Relaxed structures from a DFT study of these cases:
- isopropoxodimethylaluminium adsorbed on a full inhibitor layer of (dimethylamino)trimethylsilane (bound by SiMe3(NMe2) + H* → SiC3H9* + C2H7N; 2.7 per nm²) on amorphous Al2O3 with 7.2 OH per nm²
- the reaction O-H* + AlMe2(OiPr) → O-AlMe2* + iPrOH (AlMe2(OiPr) = isopropoxodimethylaluminium) at a full inhibitor layer of (dimethylamino)trimethylsilane (bound by SiMe3(NMe2) + H* → SiC3H9* + C2H7N; 2.7 per nm²) on amorphous Al2O3 with 7.2 OH per nm²
- the reaction O-H* + AlMe2(OiPr) → O-AlMe(OiPr)* + CH4 (AlMe2(OiPr) = isopropoxodimethylaluminium) at a full inhibitor layer of (dimethylamino)trimethylsilane (bound by SiMe3(NMe2) + H* → SiC3H9* + C2H7N; 2.7 per nm²) on amorphous Al2O3 with 7.2 OH per nm²
- the reaction O-[C3H9Si]* + AlMe2(OiPr) → O-AlMe(OiPr)* + [C3H9Si]Me (AlMe2(OiPr) = isopropoxodimethylaluminium) at a full inhibitor layer of (dimethylamino)trimethylsilane (bound by SiMe3(NMe2) + H* → SiC3H9* + C2H7N; 2.7 per nm²) on amorphous Al2O3 with 7.2 OH per nm²
- isopropoxodimethylaluminium adsorbed on a full inhibitor layer of (dimethylamino)trimethylsilane (bound by SiMe3(NMe2) + H* → SiC3H9* + C2H7N; 2.7 per nm²), less one molecule per cell, on amorphous Al2O3 with 7.2 OH per nm²
- the reaction O-H* + AlMe2(OiPr) → O-AlMe2* + iPrOH (AlMe2(OiPr) = isopropoxodimethylaluminium) at a full inhibitor layer of (dimethylamino)trimethylsilane (bound by SiMe3(NMe2) + H* → SiC3H9* + C2H7N; 2.7 per nm²), less one molecule per cell, on amorphous Al2O3 with 7.2 OH per nm²
- the reaction O-H* + AlMe2(OiPr) → O-AlMe(OiPr)* + CH4 (AlMe2(OiPr) = isopropoxodimethylaluminium) at a full inhibitor layer of (dimethylamino)trimethylsilane (bound by SiMe3(NMe2) + H* → SiC3H9* + C2H7N; 2.7 per nm²), less one molecule per cell, on amorphous Al2O3 with 7.2 OH per nm²
- the reaction O-[C3H9Si]* + AlMe2(OiPr) → O-AlMe(OiPr)* + [C3H9Si]Me (AlMe2(OiPr) = isopropoxodimethylaluminium) at a full inhibitor layer of (dimethylamino)trimethylsilane (bound by SiMe3(NMe2) + H* → SiC3H9* + C2H7N; 2.7 per nm²), less one molecule per cell, on amorphous Al2O3 with 7.2 OH per nm²

They can include metastable forms and reference structures, such as a clean host or a free molecule. Learned potentials proposed many of the starting structures, and made any amorphous part.

A slab (Al37C11H43O62Si2), relaxed in r2SCAN+rVV10 with the first 52 atoms held:
155
Lattice="10.3634 0 0 -0.0736 10.699 0 0 0 27.5" pbc="T T F"
H 0.559 4.656 6
H 9.607 0.713 6.199
H 5.632 10.403 6.731
O 0.467 5.129 6.829
O 9.748 10.666 6.761
H 9.216 6.821 7.071
O 5.081 10.394 7.52
H 5.85 3.325 7.611
H 1.074 0.032 7.696
O 8.667 6.339 7.703
O 9.895 2.857 7.856
O 7.309 9.059 7.923
O 7.394 1.112 8.008
O 5.21 2.731 8.013
O 2.407 3.369 8.13
Al 9.449 4.684 8.081
Al 1.776 5.05 8.104
O 2.843 6.349 8.106
Al 8.641 10.293 8.097
O 1.708 0.529 8.281
Al 1.059 2.227 8.485
Al 5.694 1.061 8.626
O 7.882 4.029 8.639
O 9.609 8.793 8.656
Al 8.473 2.212 8.85
Al 5.698 9.097 8.78
Al 8.071 7.672 8.858
O 3.776 9.044 9.201
Al 3.864 3.176 9.336
O 0.419 4.942 9.326
O 9.387 0.712 9.424
Al 3.141 7.388 9.432
O 4.031 1.361 9.509
O 6.329 7.542 9.528
Al 2.936 10.63 9.5
O 5.972 10.427 9.972
Al 6.879 4.149 10.114
O 0.801 2.328 10.245
O 5.134 4.168 10.174
Al 10.305 8.272 10.16
O 1.593 7.613 10.329
O 9.011 7.104 10.36
O 7.605 2.534 10.503
O 2.728 4.054 10.619
Al 0.226 0.58 10.739
O 4.096 6.629 10.674
Al 0.954 4.024 10.781
O 1.936 10.629 10.955
O 7.274 5.504 11.122
Al 5.875 6.843 11.183
O 9.971 9.604 11.252
Al 4.009 4.947 11.604
Al 8.89 5.928 11.699
Al 5.912 10.136 11.669
O 10.07 4.558 11.959
Al 8.048 1.796 12.071
Al 1.981 7.28 12.086
O 9.784 1.346 12.198
O 6.342 8.428 12.186
O 7.092 0.426 12.499
O 2.463 5.646 12.551
O 5.226 5.952 12.609
O 4.407 10.509 12.615
O 0.27 7.449 12.673
Al 2.527 10.379 12.685
O 4.496 3.574 12.811
Al 10.069 9.15 12.899
O 2.737 8.525 13.104
O 7.592 3.068 13.176
O 2.308 1.41 13.322
O 8.627 5.939 13.504
O 0.873 10.233 13.531
Al 0.381 1.231 13.72
Al 3.502 2.535 13.792
Al 6.012 3.288 13.817
Al 9.715 4.365 13.827
Al 7.05 8.526 13.849
O 8.801 8.63 13.969
Al 5.16 0.105 14.257
Al 2.255 5.369 14.276
Al 5.137 6.131 14.308
O 0.235 2.903 14.366
Al 9.931 7.063 14.448
O 5.028 1.853 14.511
O 0.565 5.556 14.546
H 1.601 3.326 14.825
O 2.573 3.699 14.789
O 6.489 7.142 14.764
O 6.567 9.982 14.807
O 9.428 0.859 14.945
O 6.027 4.7 14.919
O 3.483 6.534 14.851
Al 2.81 8.298 14.979
Al 7.632 5.629 15.084
O 0.943 8.098 15.209
O 3.779 9.88 15.161
O 8.643 4.168 15.32
Al 8.015 10.673 15.659
Al 9.233 2.532 15.759
O 8.841 6.751 15.932
H 0.635 8.668 15.927
H 3.895 10.114 16.185
O 7.602 1.625 16.265
H 8.531 7.574 16.353
H 3.978 2.006 16.609
O 2.912 8.096 16.841
O 8.511 9.509 16.838
H 6.976 1.889 16.941
H 0.703 5.641 17.077
H 2.407 7.312 17.098
O 10.14 2.645 17.22
H 6.483 7.988 17.4
H 2.101 4.635 17.538
H 5.491 6.531 17.537
H 0.577 0.626 17.642
O 4.183 10.239 17.624
C 3.748 1.889 17.667
H 1.253 9.709 17.664
H 2.682 1.677 17.773
C 1.162 5.074 17.893
C 5.719 7.499 18.007
H 5.641 0.972 18.11
H 8.267 5.054 18.122
H 3.967 2.839 18.162
Al 4.062 8.55 18.221
C 0.544 10.37 18.169
C 4.568 0.765 18.274
Si 9.203 9.638 18.335
Si -0.019 3.709 18.432
H 9.941 7.275 18.463
H 1.389 5.751 18.722
C 8.687 4.435 18.918
H 8.192 1.057 19.05
H 6.165 7.26 18.978
H 7.976 3.633 19.141
C 9.337 7.942 19.083
H 8.361 7.473 19.21
H 0.968 10.562 19.159
C 8.206 0.026 19.412
H 7.107 10.347 19.424
H 1.68 2.421 19.728
C 4.35 0.667 19.773
H 8.761 5.06 19.811
C 0.701 2.858 19.931
C 3.08 8.164 19.882
H 2.065 8.569 19.916
H 3.303 0.45 19.991
H 2.994 7.077 20.002
H 9.818 7.999 20.063
H 4.888 10.577 20.216
H 4.619 1.609 20.255
H 0.045 2.057 20.281
H 8.564 0.044 20.444
H 0.82 3.571 20.752
H 3.595 8.519 20.78

A slab (Al36C6H30O61Si2), relaxed in r2SCAN+rVV10 with the first 52 atoms held:
135
Lattice="10.3634 0 0 -0.0736 10.699 0 0 0 27.5" pbc="T T F"
H 0.559 4.656 6
H 9.607 0.713 6.199
H 5.632 10.403 6.731
O 0.467 5.129 6.829
O 9.748 10.666 6.761
H 9.216 6.821 7.071
O 5.081 10.394 7.52
H 5.85 3.325 7.611
H 1.074 0.032 7.696
O 8.667 6.339 7.703
O 9.895 2.857 7.856
O 7.309 9.059 7.923
O 7.394 1.112 8.008
O 5.21 2.731 8.013
O 2.407 3.369 8.13
Al 9.449 4.684 8.081
Al 1.776 5.05 8.104
O 2.843 6.349 8.106
Al 8.641 10.293 8.097
O 1.708 0.529 8.281
Al 1.059 2.227 8.485
Al 5.694 1.061 8.626
O 7.882 4.029 8.639
O 9.609 8.793 8.656
Al 8.473 2.212 8.85
Al 5.698 9.097 8.78
Al 8.071 7.672 8.858
O 3.776 9.044 9.201
Al 3.864 3.176 9.336
O 0.419 4.942 9.326
O 9.387 0.712 9.424
Al 3.141 7.388 9.432
O 4.031 1.361 9.509
O 6.329 7.542 9.528
Al 2.936 10.63 9.5
O 5.972 10.427 9.972
Al 6.879 4.149 10.114
O 0.801 2.328 10.245
O 5.134 4.168 10.174
Al 10.305 8.272 10.16
O 1.593 7.613 10.329
O 9.011 7.104 10.36
O 7.605 2.534 10.503
O 2.728 4.054 10.619
Al 0.226 0.58 10.739
O 4.096 6.629 10.674
Al 0.954 4.024 10.781
O 1.936 10.629 10.955
O 7.274 5.504 11.122
Al 5.875 6.843 11.183
O 9.971 9.604 11.252
Al 4.009 4.947 11.604
Al 5.879 10.122 11.642
Al 8.892 5.928 11.702
O 10.067 4.554 11.955
Al 8.006 1.816 12.092
Al 1.995 7.278 12.082
O 9.728 1.312 12.203
O 6.37 8.454 12.197
O 4.382 10.546 12.504
O 6.873 0.553 12.585
O 2.477 5.65 12.566
O 5.238 5.973 12.618
O 0.287 7.442 12.673
Al 2.548 10.398 12.687
O 4.49 3.602 12.81
Al 10.1 9.143 12.902
O 2.754 8.53 13.07
O 7.603 3.119 13.173
O 2.3 1.443 13.3
O 8.628 5.938 13.507
O 0.894 10.239 13.524
Al 0.379 1.226 13.717
Al 3.506 2.548 13.799
Al 6.013 3.342 13.809
Al 9.707 4.352 13.826
Al 7.075 8.52 13.876
Al 5.362 0.233 14.045
O 8.826 8.621 13.965
Al 2.261 5.392 14.3
Al 5.146 6.152 14.321
O 0.218 2.891 14.359
O 5.059 1.913 14.5
O 0.56 5.529 14.541
Al 9.963 7.056 14.451
O 2.583 3.712 14.809
O 6.502 7.152 14.801
O 6.625 9.995 14.799
O 9.435 0.839 14.949
H 1.625 3.339 14.852
O 6.039 4.726 14.93
O 3.502 6.544 14.875
Al 2.863 8.338 14.94
O 3.888 10 14.915
Al 7.654 5.633 15.09
O 1 8.054 15.188
O 8.65 4.164 15.343
Al 8.043 10.658 15.695
Al 9.252 2.518 15.766
O 8.863 6.76 15.938
H 3.919 10.062 15.886
H 0.837 8.375 16.084
O 7.624 1.613 16.29
H 8.556 7.599 16.334
O 3.1 8.555 16.688
O 8.463 9.478 16.882
H 7.03 1.878 16.994
H 0.646 5.6 17.128
O 10.172 2.574 17.222
H 3.052 7.796 17.268
H 2.088 4.677 17.6
H 0.638 0.347 17.918
C 1.115 5.043 17.944
H 1.125 9.367 17.965
H 8.246 4.841 18.193
Si 9.027 9.568 18.432
C 0.45 10.089 18.435
Si 0.018 3.61 18.457
H 9.419 7.132 18.65
H 1.29 5.73 18.777
H 8.275 1.127 18.992
C 8.714 4.274 19.003
H 7.804 7.55 19.222
C 8.846 7.881 19.2
H 8.039 3.46 19.283
H 6.941 10.612 19.296
C 8.085 0.123 19.376
H 0.807 10.226 19.46
H 1.767 2.27 19.604
C 0.818 2.726 19.895
H 8.794 4.942 19.863
H 9.214 7.885 20.23
H 0.175 1.931 20.282
H 8.341 0.128 20.439
H 1.018 3.421 20.714

A slab (Al36C6H30O61Si2), relaxed in r2SCAN+rVV10 with the first 52 atoms held:
135
Lattice="10.3634 0 0 -0.0736 10.699 0 0 0 27.5" pbc="T T F"
H 0.559 4.656 6
H 9.607 0.713 6.199
H 5.632 10.403 6.731
O 0.467 5.129 6.829
O 9.748 10.666 6.761
H 9.216 6.821 7.071
O 5.081 10.394 7.52
H 5.85 3.325 7.611
H 1.074 0.032 7.696
O 8.667 6.339 7.703
O 9.895 2.857 7.856
O 7.309 9.059 7.923
O 7.394 1.112 8.008
O 5.21 2.731 8.013
O 2.407 3.369 8.13
Al 9.449 4.684 8.081
Al 1.776 5.05 8.104
O 2.843 6.349 8.106
Al 8.641 10.293 8.097
O 1.708 0.529 8.281
Al 1.059 2.227 8.485
Al 5.694 1.061 8.626
O 7.882 4.029 8.639
O 9.609 8.793 8.656
Al 8.473 2.212 8.85
Al 5.698 9.097 8.78
Al 8.071 7.672 8.858
O 3.776 9.044 9.201
Al 3.864 3.176 9.336
O 0.419 4.942 9.326
O 9.387 0.712 9.424
Al 3.141 7.388 9.432
O 4.031 1.361 9.509
O 6.329 7.542 9.528
Al 2.936 10.63 9.5
O 5.972 10.427 9.972
Al 6.879 4.149 10.114
O 0.801 2.328 10.245
O 5.134 4.168 10.174
Al 10.305 8.272 10.16
O 1.593 7.613 10.329
O 9.011 7.104 10.36
O 7.605 2.534 10.503
O 2.728 4.054 10.619
Al 0.226 0.58 10.739
O 4.096 6.629 10.674
Al 0.954 4.024 10.781
O 1.936 10.629 10.955
O 7.274 5.504 11.122
Al 5.875 6.843 11.183
O 9.971 9.604 11.252
Al 4.009 4.947 11.604
Al 5.879 10.122 11.642
Al 8.892 5.928 11.702
O 10.067 4.554 11.955
Al 8.006 1.816 12.092
Al 1.995 7.278 12.082
O 9.728 1.312 12.203
O 6.369 8.454 12.197
O 4.381 10.546 12.505
O 6.873 0.553 12.585
O 2.477 5.65 12.566
O 5.238 5.973 12.618
O 0.286 7.442 12.673
Al 2.548 10.398 12.687
O 4.49 3.602 12.81
Al 10.1 9.143 12.902
O 2.754 8.529 13.07
O 7.603 3.119 13.173
O 2.3 1.443 13.3
O 8.628 5.938 13.507
O 0.894 10.239 13.524
Al 0.379 1.226 13.717
Al 3.506 2.548 13.799
Al 6.013 3.341 13.809
Al 9.707 4.352 13.826
Al 7.075 8.52 13.876
Al 5.361 0.233 14.045
O 8.826 8.621 13.965
Al 2.261 5.392 14.3
Al 5.146 6.152 14.321
O 0.218 2.891 14.36
O 5.059 1.913 14.5
O 0.56 5.529 14.541
Al 9.963 7.056 14.451
O 2.583 3.712 14.809
O 6.502 7.152 14.802
O 6.625 9.994 14.799
O 9.434 0.839 14.949
H 1.625 3.338 14.852
O 6.039 4.726 14.93
O 3.502 6.544 14.875
Al 2.863 8.338 14.94
O 3.887 10 14.915
Al 7.654 5.633 15.09
O 1 8.054 15.188
O 8.65 4.164 15.344
Al 8.043 10.658 15.695
Al 9.253 2.518 15.766
O 8.863 6.76 15.938
H 3.919 10.061 15.886
H 0.837 8.374 16.084
O 7.624 1.613 16.291
H 8.556 7.599 16.333
O 3.1 8.555 16.688
O 8.462 9.477 16.881
H 7.032 1.877 16.996
H 0.642 5.599 17.127
O 10.172 2.573 17.222
H 3.053 7.795 17.268
H 2.088 4.68 17.595
H 0.639 0.342 17.919
C 1.115 5.044 17.941
H 1.123 9.361 17.969
H 8.243 4.83 18.2
Si 9.024 9.567 18.433
C 0.449 10.085 18.437
Si 0.021 3.608 18.457
H 9.413 7.13 18.653
H 1.289 5.731 18.774
H 8.278 1.128 18.99
C 8.718 4.27 19.01
H 7.798 7.551 19.221
C 8.84 7.881 19.201
H 8.049 3.455 19.301
H 6.94 10.617 19.292
C 8.084 0.125 19.375
H 0.805 10.223 19.462
H 1.776 2.268 19.595
C 0.828 2.724 19.892
H 8.802 4.944 19.865
H 9.206 7.885 20.231
H 0.188 1.929 20.281
H 8.338 0.129 20.438
H 1.032 3.419 20.71

A slab (Al37C11H43O62Si2), relaxed in r2SCAN+rVV10 with the first 52 atoms held:
155
Lattice="10.3634 0 0 -0.0736 10.699 0 0 0 27.5" pbc="T T F"
H 0.559 4.656 6
H 9.607 0.713 6.199
H 5.632 10.403 6.731
O 0.467 5.129 6.829
O 9.748 10.666 6.761
H 9.216 6.821 7.071
O 5.081 10.394 7.52
H 5.85 3.325 7.611
H 1.074 0.032 7.696
O 8.667 6.339 7.703
O 9.895 2.857 7.856
O 7.309 9.059 7.923
O 7.394 1.112 8.008
O 5.21 2.731 8.013
O 2.407 3.369 8.13
Al 9.449 4.684 8.081
Al 1.776 5.05 8.104
O 2.843 6.349 8.106
Al 8.641 10.293 8.097
O 1.708 0.529 8.281
Al 1.059 2.227 8.485
Al 5.694 1.061 8.626
O 7.882 4.029 8.639
O 9.609 8.793 8.656
Al 8.473 2.212 8.85
Al 5.698 9.097 8.78
Al 8.071 7.672 8.858
O 3.776 9.044 9.201
Al 3.864 3.176 9.336
O 0.419 4.942 9.326
O 9.387 0.712 9.424
Al 3.141 7.388 9.432
O 4.031 1.361 9.509
O 6.329 7.542 9.528
Al 2.936 10.63 9.5
O 5.972 10.427 9.972
Al 6.879 4.149 10.114
O 0.801 2.328 10.245
O 5.134 4.168 10.174
Al 10.305 8.272 10.16
O 1.593 7.613 10.329
O 9.011 7.104 10.36
O 7.605 2.534 10.503
O 2.728 4.054 10.619
Al 0.226 0.58 10.739
O 4.096 6.629 10.674
Al 0.954 4.024 10.781
O 1.936 10.629 10.955
O 7.274 5.504 11.122
Al 5.875 6.843 11.183
O 9.971 9.604 11.252
Al 4.009 4.947 11.604
Al 8.892 5.929 11.696
Al 5.924 10.14 11.673
O 10.076 4.559 11.966
Al 8.061 1.782 12.062
Al 1.974 7.28 12.082
O 9.805 1.362 12.201
O 6.327 8.418 12.181
O 7.195 0.354 12.455
O 2.465 5.65 12.559
O 5.224 5.946 12.61
O 4.42 10.533 12.609
O 0.259 7.446 12.672
Al 2.534 10.371 12.69
O 4.489 3.569 12.814
Al 10.06 9.153 12.897
O 2.73 8.522 13.084
O 7.576 3.029 13.186
O 2.301 1.407 13.333
O 8.63 5.934 13.503
O 0.868 10.228 13.538
Al 0.388 1.229 13.722
Al 3.498 2.533 13.798
Al 6 3.272 13.821
Al 9.731 4.371 13.833
Al 7.039 8.539 13.833
O 8.794 8.635 13.977
Al 5.072 0.068 14.306
Al 2.263 5.387 14.284
Al 5.133 6.141 14.306
O 0.235 2.901 14.383
Al 9.929 7.067 14.446
O 5.014 1.842 14.524
O 0.571 5.565 14.563
H 1.605 3.339 14.832
O 2.576 3.712 14.796
O 6.493 7.145 14.754
O 6.537 9.992 14.784
O 6.02 4.7 14.917
O 3.483 6.558 14.873
O 9.43 0.85 14.959
Al 2.811 8.338 14.979
Al 7.627 5.628 15.066
O 0.936 8.104 15.215
O 3.74 9.863 15.166
O 8.641 4.168 15.317
Al 7.984 10.675 15.628
Al 9.224 2.528 15.751
H 0.604 8.763 15.84
O 8.833 6.747 15.931
O 7.589 1.624 16.254
H 8.509 7.578 16.323
H 2.599 1.254 16.491
H 4 10.19 16.557
H 4.107 2.163 16.756
O 8.425 9.499 16.826
H 6.92 1.901 16.881
O 2.844 8.115 16.902
H 0.601 5.665 17.132
H 2.282 7.364 17.134
C 3.248 1.704 17.247
O 10.111 2.641 17.232
H 6.441 7.892 17.315
H 5.414 6.464 17.459
H 2.025 4.716 17.615
O 4.288 10.265 17.578
H 2.672 2.486 17.74
H 0.463 0.602 17.788
H 1.103 9.662 17.802
C 5.679 7.417 17.935
C 1.059 5.106 17.954
H 8.167 5.006 18.125
Al 4.073 8.504 18.195
C 3.689 0.681 18.263
Si 9.042 9.596 18.349
C 0.385 10.33 18.289
Si 10.265 3.702 18.449
H 9.719 7.213 18.43
H 2.815 0.263 18.763
H 5.535 1.648 18.824
H 1.238 5.784 18.795
C 8.589 4.39 18.924
H 6.137 7.162 18.895
H 8.009 0.997 19.069
H 7.893 3.572 19.131
C 9.185 7.896 19.093
C 4.634 1.249 19.295
H 8.217 7.448 19.311
H 0.738 10.482 19.313
H 6.911 10.282 19.378
C 7.936 10.658 19.412
H 4.14 2.061 19.832
H 1.57 2.366 19.756
H 8.64 5.011 19.821
H 4.931 0.493 20.021
C 0.608 2.843 19.956
H 9.749 7.955 20.029
C 3.268 8.47 19.982
H 2.339 9.031 20.106
H 10.29 2.065 20.311
H 3.044 7.43 20.25
H 8.26 10.653 20.457
H 3.965 8.825 20.748
H 0.754 3.554 20.774

A slab (Al37C8H35O61Si2), relaxed in r2SCAN+rVV10 with the first 52 atoms held:
143
Lattice="10.3634 0 0 -0.0736 10.699 0 0 0 27.5" pbc="T T F"
H 0.559 4.656 6
H 9.607 0.713 6.199
H 5.632 10.403 6.731
O 0.467 5.129 6.829
O 9.748 10.666 6.761
H 9.216 6.821 7.071
O 5.081 10.394 7.52
H 5.85 3.325 7.611
H 1.074 0.032 7.696
O 8.667 6.339 7.703
O 9.895 2.857 7.856
O 7.309 9.059 7.923
O 7.394 1.112 8.008
O 5.21 2.731 8.013
O 2.407 3.369 8.13
Al 9.449 4.684 8.081
Al 1.776 5.05 8.104
O 2.843 6.349 8.106
Al 8.641 10.293 8.097
O 1.708 0.529 8.281
Al 1.059 2.227 8.485
Al 5.694 1.061 8.626
O 7.882 4.029 8.639
O 9.609 8.793 8.656
Al 8.473 2.212 8.85
Al 5.698 9.097 8.78
Al 8.071 7.672 8.858
O 3.776 9.044 9.201
Al 3.864 3.176 9.336
O 0.419 4.942 9.326
O 9.387 0.712 9.424
Al 3.141 7.388 9.432
O 4.031 1.361 9.509
O 6.329 7.542 9.528
Al 2.936 10.63 9.5
O 5.972 10.427 9.972
Al 6.879 4.149 10.114
O 0.801 2.328 10.245
O 5.134 4.168 10.174
Al 10.305 8.272 10.16
O 1.593 7.613 10.329
O 9.011 7.104 10.36
O 7.605 2.534 10.503
O 2.728 4.054 10.619
Al 0.226 0.58 10.739
O 4.096 6.629 10.674
Al 0.954 4.024 10.781
O 1.936 10.629 10.955
O 7.274 5.504 11.122
Al 5.875 6.843 11.183
O 9.971 9.604 11.252
Al 4.009 4.947 11.604
Al 8.893 5.93 11.698
Al 5.913 10.14 11.67
O 10.068 4.555 11.955
Al 8.052 1.8 12.073
Al 1.974 7.264 12.073
O 9.79 1.349 12.199
O 6.343 8.432 12.193
O 7.089 0.436 12.498
O 2.477 5.647 12.573
O 5.222 5.961 12.617
O 0.259 7.428 12.648
O 4.411 10.525 12.609
Al 2.541 10.386 12.668
O 4.502 3.572 12.822
Al 10.084 9.14 12.899
O 2.726 8.525 13.06
O 7.604 3.075 13.182
O 2.325 1.406 13.34
O 8.618 5.924 13.503
O 0.888 10.231 13.521
Al 0.399 1.231 13.717
Al 3.517 2.533 13.821
Al 6.018 3.281 13.828
Al 9.708 4.346 13.82
Al 7.057 8.529 13.857
O 8.809 8.613 13.96
Al 5.182 0.091 14.261
Al 2.253 5.377 14.302
Al 5.135 6.143 14.317
O 0.25 2.903 14.362
Al 9.922 7.043 14.429
O 5.039 1.844 14.53
O 0.556 5.539 14.536
H 1.61 3.331 14.833
O 2.583 3.705 14.809
O 6.494 7.144 14.78
O 6.622 10.002 14.813
O 9.454 0.862 14.942
O 6.026 4.705 14.922
O 3.479 6.557 14.896
Al 2.792 8.311 14.91
Al 7.637 5.617 15.082
O 0.932 8.076 15.143
O 3.955 9.727 15.159
O 8.65 4.155 15.332
Al 8.064 10.674 15.673
Al 9.27 2.527 15.774
O 8.845 6.741 15.933
H 0.678 8.54 15.951
O 7.648 1.614 16.308
H 8.546 7.573 16.341
O 2.766 8.428 16.807
O 8.59 9.523 16.852
H 7.072 1.85 17.036
Al 4.163 9.584 17.006
H 0.718 5.66 17.092
O 10.208 2.622 17.217
H 3.011 1.138 17.313
H 2.651 7.627 17.324
H 5.387 7.38 17.436
H 4.738 1.369 17.503
H 2.155 4.695 17.519
H 6.571 8.672 17.491
C 3.914 0.68 17.73
C 5.547 8.417 17.756
C 1.202 5.088 17.888
H 0.626 0.513 18.036
H 1.142 9.542 18.039
H 8.322 4.933 18.207
Si 0.087 3.672 18.434
Si 9.06 9.636 18.436
C 0.453 10.238 18.521
H 9.593 7.229 18.631
H 1.41 5.757 18.73
H 3.801 0.681 18.818
H 5.49 8.419 18.852
H 8.236 1.161 19.028
C 8.804 4.36 19.004
H 7.954 7.534 19.202
C 8.969 7.934 19.188
H 6.89 10.628 19.178
C 8.023 0.137 19.345
H 8.129 3.552 19.3
H 1.852 2.341 19.565
H 0.78 10.348 19.559
C 0.913 2.81 19.87
H 8.91 5.026 19.863
H 9.337 7.953 20.217
H 0.273 2.03 20.288
H 8.202 0.091 20.423
H 1.136 3.521 20.67

A slab (Al36C6H30O61Si2), relaxed in r2SCAN+rVV10 with the first 52 atoms held:
135
Lattice="10.3634 0 0 -0.0736 10.699 0 0 0 27.5" pbc="T T F"
H 0.559 4.656 6
H 9.607 0.713 6.199
H 5.632 10.403 6.731
O 0.467 5.129 6.829
O 9.748 10.666 6.761
H 9.216 6.821 7.071
O 5.081 10.394 7.52
H 5.85 3.325 7.611
H 1.074 0.032 7.696
O 8.667 6.339 7.703
O 9.895 2.857 7.856
O 7.309 9.059 7.923
O 7.394 1.112 8.008
O 5.21 2.731 8.013
O 2.407 3.369 8.13
Al 9.449 4.684 8.081
Al 1.776 5.05 8.104
O 2.843 6.349 8.106
Al 8.641 10.293 8.097
O 1.708 0.529 8.281
Al 1.059 2.227 8.485
Al 5.694 1.061 8.626
O 7.882 4.029 8.639
O 9.609 8.793 8.656
Al 8.473 2.212 8.85
Al 5.698 9.097 8.78
Al 8.071 7.672 8.858
O 3.776 9.044 9.201
Al 3.864 3.176 9.336
O 0.419 4.942 9.326
O 9.387 0.712 9.424
Al 3.141 7.388 9.432
O 4.031 1.361 9.509
O 6.329 7.542 9.528
Al 2.936 10.63 9.5
O 5.972 10.427 9.972
Al 6.879 4.149 10.114
O 0.801 2.328 10.245
O 5.134 4.168 10.174
Al 10.305 8.272 10.16
O 1.593 7.613 10.329
O 9.011 7.104 10.36
O 7.605 2.534 10.503
O 2.728 4.054 10.619
Al 0.226 0.58 10.739
O 4.096 6.629 10.674
Al 0.954 4.024 10.781
O 1.936 10.629 10.955
O 7.274 5.504 11.122
Al 5.875 6.843 11.183
O 9.971 9.604 11.252
Al 4.009 4.947 11.604
Al 5.888 10.124 11.643
Al 8.891 5.933 11.697
O 10.05 4.541 11.948
Al 8.017 1.818 12.087
Al 1.989 7.265 12.084
O 9.746 1.326 12.215
O 6.375 8.451 12.194
O 4.387 10.532 12.502
O 6.891 0.557 12.571
O 2.475 5.647 12.568
O 5.235 5.972 12.622
O 0.263 7.421 12.659
Al 2.551 10.388 12.689
O 4.518 3.565 12.765
Al 10.09 9.122 12.897
O 2.731 8.529 13.069
O 7.639 3.125 13.182
O 2.305 1.42 13.321
O 8.606 5.925 13.505
O 0.878 10.217 13.535
Al 0.402 1.197 13.714
Al 3.492 2.583 13.82
Al 6.013 3.329 13.782
Al 9.662 4.352 13.8
Al 7.06 8.512 13.878
Al 5.335 0.231 14.049
O 8.814 8.616 13.969
O 0.293 2.907 14.349
Al 2.262 5.35 14.314
Al 5.125 6.143 14.327
Al 9.956 7.032 14.449
O 5.067 1.911 14.496
O 0.539 5.506 14.513
H 1.246 3.248 14.662
O 2.609 3.726 14.78
O 6.489 7.146 14.808
O 6.619 10.003 14.783
O 9.42 0.904 14.946
O 6.042 4.713 14.914
O 3.487 6.561 14.876
Al 2.841 8.328 14.945
O 3.88 9.986 14.912
Al 7.636 5.619 15.084
O 0.974 8.032 15.185
O 8.655 4.137 15.343
Al 8.043 10.656 15.67
Al 9.203 2.514 15.852
O 8.851 6.732 15.938
H 3.882 10.068 15.882
H 0.802 8.38 16.07
H 8.531 7.586 16.287
O 7.625 1.583 16.357
O 3.026 8.609 16.694
O 8.448 9.452 16.831
H 0.959 5.526 17.045
H 7.029 1.805 17.071
O 10.201 2.577 17.24
H 2.364 4.476 17.313
H 2.893 7.885 17.307
C 1.479 4.91 17.785
H 0.084 7.636 18.287
Si 0.322 3.582 18.424
H 8.688 5.016 18.37
H 7.454 7.037 18.522
Si 8.586 9.249 18.458
H 0.706 9.291 18.453
H 1.807 5.559 18.603
H 6.293 8.354 18.713
C 10.299 8.593 18.797
H 9.006 0.961 18.906
C 7.293 8.011 18.99
C 9.185 4.435 19.153
C 8.377 0.176 19.332
H 7.331 0.49 19.257
H 2.059 2.051 19.295
H 8.465 3.717 19.556
C 1.209 2.583 19.731
H 0.102 8.417 19.863
H 9.448 5.128 19.956
H 7.306 7.854 20.072
H 0.552 1.838 20.184
H 8.61 0.095 20.397
H 1.591 3.221 20.532
